Relaxed crystal structures

TeF4 (P212121), relaxed in r2SCAN+rVV10:
{"group": "P2_12_12_1", "cell": {"a": 4.894, "b": 6.444, "c": 8.974}, "sites": [["Te", "4a", 0.1484, -0.0064, 0.3707], ["F", "4a", 0.1214, 0.678, 0.252], ["F", "4a", 0.0099, 0.1161, 0.9391], ["F", "4a", 0.1641, 0.974, 0.6913], ["F", "4a", 0.2113, 0.745, 0.926]]}

TeBr (C2/m), relaxed in r2SCAN+rVV10:
{"group": "C2/m", "cell": {"a": 14.489, "b": 4.092, "c": 11.642, "beta": 130.28}, "sites": [["Te", "4i", 0.1106, 0, 0.3085], ["Te", "4i", 0.2309, 0, 0.6565], ["Br", "4i", 0.3322, 0, 0.9371], ["Br", "4i", 0.4678, 0, 0.3149]]}

As2Te3 (C2/m), relaxed in r2SCAN+rVV10:
{"group": "C2/m", "cell": {"a": 14.624, "b": 4.022, "c": 9.994, "beta": 94.77}, "sites": [["As", "4i", 0.1179, 0, 0.4386], ["As", "4i", 0.295, 0, 0.8586], ["Te", "4i", 0.1284, 0, 0.9681], ["Te", "4i", 0.2787, 0, 0.336], ["Te", "4i", 0.465, 0, 0.712]]}
